Relaxed structures from a DFT study of an ordered monolayer of the thiol C12H26S (R-SH → RS* + ½ H2, R = dodecyl) on bare Rh(111)

They can include metastable forms, forms that only their symmetry keeps from distorting, and reference structures, such as a clean host or a free molecule. Many lattices were held, and may come from another functional. Learned potentials proposed many of the starting structures, and made any amorphous part.

A slab (12 C, 25 H, 12 Rh and 1 S atoms), relaxed in rev-vdW-DF2 with the first 6 atoms held:
50
Lattice="0 4.6394 0 -4.0178 -2.3197 0 0 0 42" pbc="T T F"
Rh -1.339 -0.773 1
Rh -2.679 1.546 1
Rh 0 1.546 1
Rh -2.679 -1.547 3.187
Rh -1.339 0.773 3.187
Rh 0 3.093 3.187
Rh -1.333 2.318 5.34
Rh -4.015 -2.317 5.382
Rh -2.672 -0.005 5.379
Rh -2.679 1.542 7.508
Rh -4.014 -0.779 7.609
Rh -1.34 -0.772 7.603
S -0.947 2.546 9.429
H -2.84 0.415 10.603
H -3.703 1.983 10.554
C -3.819 0.903 10.74
C -0.426 2.921 12.096
H -1.435 3.377 12.14
H -0.583 1.829 12.19
H -2.603 0.649 13.248
H -3.468 2.191 13.208
C -3.616 1.096 13.285
C -0.264 3.076 14.619
H -1.28 3.518 14.64
H -0.415 1.979 14.678
H -2.488 0.779 15.835
C -3.504 1.224 15.848
H -3.354 2.321 15.798
H -0.336 2.087 17.205
C -0.182 3.184 17.161
H -1.197 3.629 17.171
H -2.421 0.877 18.398
C -3.438 1.318 18.407
H -3.29 2.416 18.369
H -0.267 2.166 19.749
C -0.124 3.265 19.711
H -1.145 3.699 19.714
H -3.257 2.501 20.93
H -2.373 0.971 20.961
C -3.395 1.402 20.963
H -0.226 2.24 22.294
C -0.085 3.339 22.263
H -1.106 3.771 22.266
H -2.338 1.043 23.511
C -3.359 1.471 23.52
H -3.223 2.569 23.487
C -0.055 3.396 24.813
H -0.161 2.301 24.888
H -1.069 3.829 24.855
H -3.523 1.422 25.702

A slab (12 C, 25 H, 12 Rh and 1 S atoms), relaxed in rev-vdW-DF2 with the first 6 atoms held:
50
Lattice="0 4.6394 0 -4.0178 -2.3197 0 0 0 42" pbc="T T F"
Rh -1.339 -0.773 1
Rh -2.679 1.546 1
Rh 0 1.546 1
Rh -2.679 -1.547 3.187
Rh -1.339 0.773 3.187
Rh 0 3.093 3.187
Rh -2.679 0.001 5.34
Rh -4.016 -2.316 5.381
Rh -1.342 2.317 5.381
Rh -1.336 3.865 7.508
Rh -0.001 1.542 7.606
Rh -2.675 1.551 7.606
S -3.08 0.232 9.429
H -1.201 2.736 10.584
H -0.313 4.292 10.593
C -0.216 3.204 10.746
C -3.626 0.528 12.096
H -3.486 -0.569 12.154
H -2.611 0.966 12.165
H -1.459 2.885 13.234
H -0.569 -0.226 13.255
C -0.44 3.314 13.295
H -3.675 -0.502 14.645
C -3.808 0.598 14.621
H -2.785 1.023 14.665
H -0.713 -0.185 15.842
H -1.586 2.916 15.836
C -0.568 3.355 15.862
H -3.751 -0.464 17.179
C -3.891 0.636 17.163
H -2.869 1.066 17.177
H -0.761 -0.153 18.413
H -1.638 2.951 18.42
C -0.619 3.387 18.425
H -3.771 -0.435 19.722
C -3.917 0.664 19.712
H -2.898 1.1 19.713
H -0.779 -0.133 20.976
H -1.65 2.969 20.987
C -0.633 3.408 20.984
H -3.773 -0.415 22.271
C -3.92 0.684 22.265
H -2.902 1.121 22.26
H -0.775 -0.119 23.535
H -1.644 2.985 23.544
C -0.628 3.423 23.543
C -3.905 0.69 24.814
H -3.779 -0.406 24.86
H -2.898 1.138 24.85
H -0.427 3.323 25.721

A slab (12 C, 25 H, 12 Rh and 1 S atoms), relaxed in rev-vdW-DF2 with the first 6 atoms held:
50
Lattice="0 4.6394 0 -4.0178 -2.3197 0 0 0 42" pbc="T T F"
Rh -1.339 -0.773 1
Rh -2.679 1.546 1
Rh 0 1.546 1
Rh -2.679 -1.547 3.187
Rh -1.339 0.773 3.187
Rh 0 3.093 3.187
Rh -2.685 0.009 5.371
Rh -0.011 0.002 5.371
Rh -1.349 2.326 5.353
Rh -0.005 1.55 7.511
Rh -2.668 1.542 7.602
Rh -1.33 3.86 7.602
S -2.319 2.885 9.424
H -1.075 1.131 10.574
H -0.173 2.677 10.566
C -1.16 2.217 10.734
C -1.753 2.57 12.091
H -1.891 -0.972 12.155
H -2.767 2.133 12.171
H -3.911 0.223 13.213
H -0.765 1.004 13.228
C -0.907 2.101 13.279
C -1.549 2.48 14.614
H -1.691 3.579 14.648
H -2.568 2.046 14.661
H -3.755 0.147 15.805
H -0.624 0.937 15.822
C -0.758 2.037 15.844
H -2.45 2.004 17.191
C -1.432 2.441 17.155
H -1.579 3.54 17.167
H -3.659 0.142 18.374
H -0.511 0.923 18.397
C -0.658 2.022 18.404
H -2.369 1.999 19.73
C -1.35 2.432 19.705
H -1.492 3.532 19.712
H -3.588 0.126 20.94
H -0.449 0.912 20.957
C -0.59 2.012 20.963
H -2.31 1.997 22.277
C -1.289 2.427 22.257
H -1.428 3.527 22.263
H -3.535 0.11 23.497
H -0.405 0.906 23.512
C -0.539 2.004 23.52
C -1.246 2.428 24.807
H -2.255 1.986 24.869
H -1.364 3.524 24.853
H -0.687 2.113 25.702

A slab (12 Rh atoms), relaxed in rev-vdW-DF2 with the first 6 atoms held:
12
Lattice="0 4.6394 0 -4.0178 -2.3197 0 0 0 42" pbc="T T F"
Rh -1.339 -0.773 1
Rh -2.679 1.546 1
Rh 0 1.546 1
Rh -2.679 -1.547 3.187
Rh -1.339 0.773 3.187
Rh 0 3.093 3.187
Rh -2.675 -0.001 5.355
Rh -4.015 2.318 5.355
Rh -1.337 2.318 5.355
Rh -4.014 -0.774 7.528
Rh -2.675 1.546 7.528
Rh -1.336 3.865 7.527

A slab (24 C, 50 H, 28 Rh and 2 S atoms), relaxed in rev-vdW-DF2 with the first 14 atoms held:
104
Lattice="-6.6964 -6.9591 0 4.0178 -2.3197 0 0 0 42" pbc="T T F"
Rh -2.678 -7.732 1
Rh -4.018 -5.413 1
Rh -1.339 -5.413 1
Rh -2.679 -3.093 1
Rh 0 -3.093 1
Rh 2.679 -3.093 1
Rh 1.339 -0.773 1
Rh -5.357 -6.186 3.187
Rh -2.678 -6.186 3.187
Rh 0 -6.186 3.187
Rh -1.339 -3.866 3.187
Rh 1.339 -3.866 3.187
Rh 0 -1.546 3.187
Rh 2.679 -1.546 3.187
Rh 0.006 -4.635 5.348
Rh -4.019 -6.965 5.35
Rh -1.344 -6.962 5.359
Rh -2.681 -4.634 5.357
Rh -1.331 -2.32 5.371
Rh 1.346 -2.319 5.373
Rh 0.007 -0.003 5.377
Rh -4.036 -5.384 7.518
Rh -1.376 -5.415 7.499
Rh 2.71 -3.117 7.494
Rh -2.675 -7.712 7.602
Rh -2.72 -3.109 7.619
Rh -0.015 -3.1 7.623
Rh 1.338 -0.779 7.638
S -3.978 -7.417 9.46
S 0.697 -4.24 9.479
H -1.585 -5.158 9.768
H 3.069 -2.818 10
C -0.758 -4.856 10.448
C 3.03 -1.892 10.603
H -4.236 -4.592 10.823
H -2.652 -8.67 11
H -1.107 -3.957 10.99
H 0.989 -2.107 11.253
C -0.394 -5.984 11.402
C 1.99 -1.984 11.707
H -2.462 -6.39 11.914
H 0.554 -5.749 11.923
H -1.626 -1.761 12.034
H -4.731 -8.001 12.286
C -1.505 -6.197 12.437
C 2.285 -3.16 12.643
H -5.137 -5.962 12.861
H -1.654 -5.254 13.001
H 3.264 -3.004 13.136
H 0.229 -3.544 13.204
C -1.213 -7.33 13.419
C 1.205 -3.374 13.701
H -4.245 -4.842 13.895
H -3.27 -7.629 14.03
H -2.389 -3.148 14.062
H 1.082 -2.445 14.293
C -2.281 -7.476 14.504
C 1.507 -4.534 14.649
H -5.926 -7.246 14.918
H -2.363 -6.524 15.065
H -1.534 -2.041 15.141
H -0.545 -4.918 15.225
C -6.024 -6.298 15.482
C 0.432 -4.741 15.715
H -5.044 -6.137 15.972
H -3.178 -4.512 16.102
H 2.627 -1.974 16.056
H 0.311 -3.804 16.295
C -3.09 -8.776 16.549
C -3.28 -3.57 16.676
H -0.045 -1.59 16.962
H -3.188 -7.828 17.115
H -2.295 -3.397 17.151
H -1.311 -6.237 17.292
C -0.145 -0.642 17.527
C -0.323 -6.069 17.762
H 0.832 -0.483 18.022
H 1.806 -3.278 18.09
H -3.969 -5.845 18.155
H -0.418 -5.126 18.335
C 2.783 -3.117 18.588
C -4.035 -4.897 18.725
H -0.883 -2.89 19.02
H 2.683 -2.166 19.148
H -3.033 -4.744 19.171
H -2.058 -7.493 19.395
C -0.975 -1.935 19.576
C -1.051 -7.369 19.841
H 0.98 -4.562 20.144
H 0.003 -1.779 20.069
H -4.744 -7.156 20.183
H -1.094 -6.433 20.432
C 1.953 -4.393 20.64
C -4.783 -6.223 20.778
H -1.7 -4.17 21.126
H -3.776 -6.102 21.217
H 1.853 -3.433 21.182
H -2.813 -8.824 21.479
C -1.791 -3.198 21.639
C -5.817 -6.371 21.893
H -0.849 -3.023 22.184
H -2.599 -3.286 22.382
H -1.82 -7.793 22.534
H -5.6 -7.237 22.538

A slab (24 C, 50 H, 28 Rh and 2 S atoms), relaxed in rev-vdW-DF2 with the first 14 atoms held:
104
Lattice="-6.6964 -6.9591 0 4.0178 -2.3197 0 0 0 42" pbc="T T F"
Rh -2.678 -7.732 1
Rh -4.018 -5.413 1
Rh -1.339 -5.413 1
Rh -2.679 -3.093 1
Rh 0 -3.093 1
Rh 2.679 -3.093 1
Rh 1.339 -0.773 1
Rh -5.357 -6.186 3.187
Rh -2.678 -6.186 3.187
Rh 0 -6.186 3.187
Rh -1.339 -3.866 3.187
Rh 1.339 -3.866 3.187
Rh 0 -1.546 3.187
Rh 2.679 -1.546 3.187
Rh -4.024 -6.971 5.345
Rh -1.344 -6.964 5.356
Rh -2.682 -4.637 5.351
Rh 0.009 -4.644 5.369
Rh -1.336 -2.322 5.354
Rh 1.333 -2.327 5.389
Rh 0.001 -0.006 5.378
Rh -4.037 -5.382 7.517
Rh -1.323 -5.442 7.489
Rh 2.676 -3.091 7.505
Rh -2.681 -7.706 7.598
Rh -2.675 -3.091 7.615
Rh -0.006 -3.097 7.64
Rh 1.336 -0.777 7.622
S -4.009 -7.366 9.442
S -1.364 -3.1 9.512
H -1.246 -5.561 9.686
H 2.906 -2.768 10.016
C -1.595 -4.734 10.352
H -2.688 -4.847 10.457
C 2.996 -1.83 10.593
H -2.643 -8.678 10.891
H 1.026 -1.983 11.465
H 0.195 -4.814 11.578
C -0.905 -4.844 11.705
H -1.009 -7.011 11.8
C 2.068 -1.822 11.797
H -4.597 -7.789 12.291
H -1.18 -3.976 12.336
H 2.427 -3.894 12.296
H -2.454 -6.178 12.388
C -1.346 -6.14 12.398
C 2.483 -2.907 12.797
H 3.547 -2.763 13.066
C -0.867 -6.282 13.842
H 0.576 -3.07 13.81
H -3.781 -4.06 13.869
H -5.27 -6.09 14.034
C 1.642 -2.929 14.07
H -1.107 -5.354 14.397
H -2.616 -7.374 14.478
C -1.514 -7.469 14.559
H -2.007 -2.686 14.552
H 1.706 -1.94 14.568
C 2.077 -4.018 15.052
H -0.873 -1.558 15.306
C -1.133 -7.583 16.035
H -4.064 -5.462 16.125
H 0.178 -4.156 16.078
H -5.756 -7.328 16.296
C 1.249 -4.046 16.334
H -1.306 -6.606 16.53
H -3.001 -8.466 16.674
C -5.932 -6.346 16.779
H -2.448 -3.817 16.791
H 1.339 -3.066 16.846
C -2.363 -2.837 17.302
H -1.295 -2.724 17.567
C -5.579 -6.442 18.263
H -0.256 -5.277 18.31
H -4.5 -6.671 18.369
H 0.453 -1.522 18.54
C 0.814 -5.176 18.577
H -1.71 -7.771 18.739
H 3.241 -2.625 18.913
C 0.303 -0.534 19.017
H -2.906 -4.947 19.05
H 0.906 -4.195 19.085
C -2.819 -3.965 19.556
H -1.753 -3.858 19.831
H -0.72 -6.415 20.547
C 0.663 -0.632 20.499
H -4.951 -7.809 20.599
C -3.673 -3.972 20.824
H 0.026 -2.678 20.761
H -6.19 -6.606 20.982
H -1.216 -1.483 21.156
H -3.328 -6.045 21.324
H 0.415 -5.301 21.317
C -0.134 -1.699 21.251
C -3.281 -5.059 21.825
H -2.224 -4.918 22.12
C 0.246 -1.799 22.728
H -1.206 -7.553 22.804
H 1.318 -2.037 22.844
C -4.166 -5.073 23.07
H -0.329 -2.585 23.244
H 0.06 -0.848 23.253
H -0.086 -6.432 23.609
H -3.872 -5.869 23.771

A slab (24 C, 50 H, 28 Rh and 2 S atoms), relaxed in rev-vdW-DF2 with the first 14 atoms held:
104
Lattice="-6.6964 -6.9591 0 4.0178 -2.3197 0 0 0 42" pbc="T T F"
Rh -2.678 -7.732 1
Rh -4.018 -5.413 1
Rh -1.339 -5.413 1
Rh -2.679 -3.093 1
Rh 0 -3.093 1
Rh 2.679 -3.093 1
Rh 1.339 -0.773 1
Rh -5.357 -6.186 3.187
Rh -2.678 -6.186 3.187
Rh 0 -6.186 3.187
Rh -1.339 -3.866 3.187
Rh 1.339 -3.866 3.187
Rh 0 -1.546 3.187
Rh 2.679 -1.546 3.187
Rh -1.339 -6.959 5.345
Rh -2.679 -4.641 5.344
Rh -0.005 -0.012 5.336
Rh -4.013 -6.976 5.368
Rh 0.015 -4.639 5.368
Rh -1.336 -2.322 5.374
Rh 1.33 -2.327 5.408
Rh -1.335 -5.451 7.496
Rh -4.009 -5.404 7.509
Rh -5.359 -7.71 7.556
Rh -2.679 -7.678 7.579
Rh -2.697 -3.118 7.614
Rh -0.005 -3.121 7.619
Rh 2.651 -3.077 7.601
S -6.673 -6.967 9.294
S -1.384 -3.208 9.477
H -1.417 -5.684 9.762
C -1.412 -4.794 10.431
H 1.055 -1.897 10.375
H -3.534 -4.944 10.781
C 0.786 -0.903 10.766
H -4.984 -7.309 10.992
H -0.453 -4.801 10.978
C -2.607 -4.821 11.375
H 2.827 -3.551 11.551
H -2.453 -6.915 11.906
H -2.689 -3.844 11.892
C -0.183 -0.993 11.935
C -2.48 -5.932 12.419
H 0.36 -3.038 12.36
H 3.759 -2.337 12.45
H -1.505 -5.829 12.934
C 0.24 -2.09 12.92
H -4.572 -6.111 12.981
H 1.238 -1.859 13.341
C -3.595 -5.924 13.467
H -1.764 -2.501 13.619
H -3.669 -4.912 13.914
H -3.247 -7.954 14.121
C -0.764 -2.302 14.053
H -0.255 -4.377 14.401
C -3.362 -6.95 14.574
H -0.87 -1.367 14.637
C -0.38 -3.446 14.992
H -5.436 -7.223 15.143
H -2.394 -6.736 15.068
H 0.611 -3.238 15.441
C -4.465 -7.012 15.63
H -2.386 -3.924 15.651
H -4.578 -6.019 16.111
C -1.402 -3.689 16.102
H 2.664 -2.091 16.193
H -0.835 -5.743 16.495
C -4.183 -8.073 16.694
H -1.55 -2.752 16.675
C -1.004 -4.807 17.065
H -3.221 -7.844 17.193
H 0.453 -1.486 17.254
H -0.031 -4.561 17.532
H -3.014 -5.315 17.691
C 1.418 -1.263 17.749
C -2.042 -5.061 18.158
H 1.891 -3.316 18.23
H -5.424 -7.257 18.274
H -1.465 -7.105 18.575
H -2.218 -4.122 18.72
C 1.736 -2.358 18.767
C -1.643 -6.165 19.135
H -0.312 -2.764 19.345
H 2.703 -2.134 19.258
H -0.673 -5.908 19.603
H -3.649 -6.685 19.762
C 0.659 -2.55 19.833
C -2.682 -6.415 20.228
H 1.121 -4.614 20.266
H 0.512 -1.6 20.385
H -2.087 -8.446 20.661
H -2.869 -5.473 20.78
C 0.987 -3.667 20.824
C -2.271 -7.506 21.216
H 1.964 -3.459 21.298
H -1.065 -4.065 21.453
H -1.303 -7.234 21.675
H -4.288 -8.018 21.878
C -0.081 -3.848 21.902
C -3.31 -7.747 22.311
H -0.19 -2.932 22.507
H 0.167 -4.675 22.586
H -3.459 -6.841 22.921
H -3.005 -8.561 22.988

A slab (12 C, 25 H, 16 Rh and 1 S atoms), relaxed in rev-vdW-DF2 with the first 8 atoms held:
54
Lattice="2.6785 4.6394 0 -5.3571 0 0 0 0 42" pbc="T T F"
Rh -2.679 1.546 1
Rh 0 1.546 1
Rh -1.339 3.866 1
Rh 1.339 3.866 1
Rh -4.018 0.773 3.187
Rh -1.339 0.773 3.187
Rh -2.679 3.093 3.187
Rh 0 3.093 3.187
Rh -0.006 0.004 5.368
Rh -1.341 2.325 5.354
Rh 1.338 2.319 5.397
Rh -0.004 4.639 5.353
Rh -2.689 1.554 7.506
Rh -1.314 3.853 7.517
Rh 0.016 1.546 7.639
Rh 1.349 3.853 7.631
S -0.837 0.473 9.479
H -1.306 4.106 9.907
H -2.922 2.317 10.478
C -2.198 4.34 10.527
H -4.59 0.494 11.241
C -2.719 3.098 11.235
H 1.672 3.323 11.726
H -0.738 2.425 11.782
H -2.277 0.503 12.179
C -1.718 2.586 12.274
C -2.165 1.29 12.95
H -1.553 3.366 13.042
H -3.171 1.433 13.392
H -0.189 0.691 13.6
H 0.982 3.35 13.946
C -1.2 0.816 14.037
C 1.055 4.149 14.708
H -1.099 1.607 14.806
H 0.034 4.264 15.122
H -2.327 3.616 15.416
H -3.785 1.587 15.708
C 2.003 3.706 15.823
C -3.756 2.383 16.476
H 2.054 4.497 16.596
H 0.566 2.466 16.863
H -1.788 1.894 17.232
H -0.534 4.474 17.492
C -2.826 1.962 17.614
C -3.215 0.633 18.259
H -2.812 2.754 18.387
H -4.259 0.695 18.625
H -1.259 0.167 19.053
H -0.015 2.722 19.308
C -2.303 0.227 19.417
C -0.026 3.535 20.052
H -2.311 1.025 20.183
H -1.047 3.588 20.466
H 0.654 3.251 20.871

A slab (12 C, 25 H, 16 Rh and 1 S atoms), relaxed in rev-vdW-DF2 with the first 8 atoms held:
54
Lattice="-2.6785 -4.6394 0 4.0178 -2.3197 0 0 0 42" pbc="T T F"
Rh 1.339 -5.413 1
Rh 0 -3.093 1
Rh 2.679 -3.093 1
Rh 1.339 -0.773 1
Rh -1.339 -3.866 3.187
Rh 1.339 -3.866 3.187
Rh 0 -1.547 3.187
Rh 2.679 -1.547 3.187
Rh -0.001 -4.638 5.358
Rh -1.333 -2.32 5.372
Rh 1.34 -2.329 5.354
Rh 4.016 -2.321 5.362
Rh -1.35 -5.388 7.523
Rh 1.351 -5.443 7.499
Rh 0.001 -3.106 7.605
Rh 2.686 -3.078 7.603
S 1.337 -2.931 9.454
H 1.604 -5.356 9.773
C 1.437 -4.489 10.453
H -0.675 -4.848 10.653
H 2.355 -4.377 11.059
C 0.203 -4.707 11.312
H 3.283 -2.173 11.579
H 0.004 -3.81 11.929
C 0.382 -5.931 12.212
H 0.962 -1.756 12.444
H 1.273 -5.787 12.855
C 1.846 -1.586 13.09
H 2.293 -3.683 13.393
H -1.071 -5.334 13.703
C 2.058 -2.79 14.007
H -0.035 -3.276 14.295
H 2.957 -2.617 14.632
C 0.868 -3.098 14.914
H 1.341 -5.189 15.208
H 0.636 -2.207 15.531
C 1.105 -4.3 15.826
H -0.976 -4.817 16.129
H 2.009 -4.117 16.441
C -0.074 -4.624 16.743
H 3.125 -2.063 17.038
H -0.316 -3.736 17.359
C 0.187 -5.821 17.657
H 0.793 -1.74 17.944
H 1.08 -5.618 18.279
C 1.687 -1.533 18.565
H 2.233 -3.603 18.85
H -1.254 -5.294 19.186
C 1.962 -2.731 19.474
H -0.124 -3.293 19.776
H 2.852 -2.518 20.095
C 0.779 -3.086 20.374
H 0.987 -3.977 20.988
H 0.538 -2.255 21.057

A slab (12 C, 25 H, 16 Rh and 1 S atoms), relaxed in rev-vdW-DF2 with the first 8 atoms held:
54
Lattice="2.6785 4.6394 0 -5.3571 0 0 0 0 42" pbc="T T F"
Rh -2.679 1.546 1
Rh 0 1.546 1
Rh -1.339 3.866 1
Rh 1.339 3.866 1
Rh -4.018 0.773 3.187
Rh -1.339 0.773 3.187
Rh -2.679 3.093 3.187
Rh 0 3.093 3.187
Rh -2.683 0.002 5.358
Rh -1.338 2.315 5.366
Rh 1.337 2.322 5.395
Rh -2.677 4.637 5.355
Rh 1.338 3.849 7.502
Rh -1.34 3.89 7.524
Rh 0.01 1.54 7.64
Rh -2.685 1.555 7.633
S -1.335 1.676 9.487
H 1.023 3.896 9.768
C -1.485 0.112 10.462
H -2.071 4.32 10.726
H -2.414 0.238 11.048
C 2.391 4.475 11.358
H -3.462 2.383 11.523
H -0.082 0.706 12.009
C -3.239 3.229 12.203
H -1.188 2.635 12.562
H 1.196 3.392 12.796
C -2.105 2.835 13.149
H -2.717 0.767 13.304
H -1.865 3.682 13.82
C -2.472 1.607 13.983
H -0.459 0.932 14.431
H -3.406 1.821 14.54
C -1.399 1.154 14.973
H 0.612 3.74 15.069
H -1.162 1.982 15.669
C 0.847 4.563 15.771
H -2.781 0.151 16.295
H -2.525 3.855 16.272
H -4.165 2.031 16.841
C 1.878 4.08 16.79
H -0.575 0.257 17.501
C 1.418 2.843 17.561
H -1.965 2.124 18.083
H 0.46 3.067 18.07
H -3.619 0.292 18.58
C -2.928 2.337 18.588
C -3.4 1.081 19.323
H -2.714 3.134 19.326
H -4.362 1.297 19.827
H -1.42 0.349 19.861
C -2.389 0.561 20.342
H -0.056 4.271 20.822
H -2.208 1.302 21.138
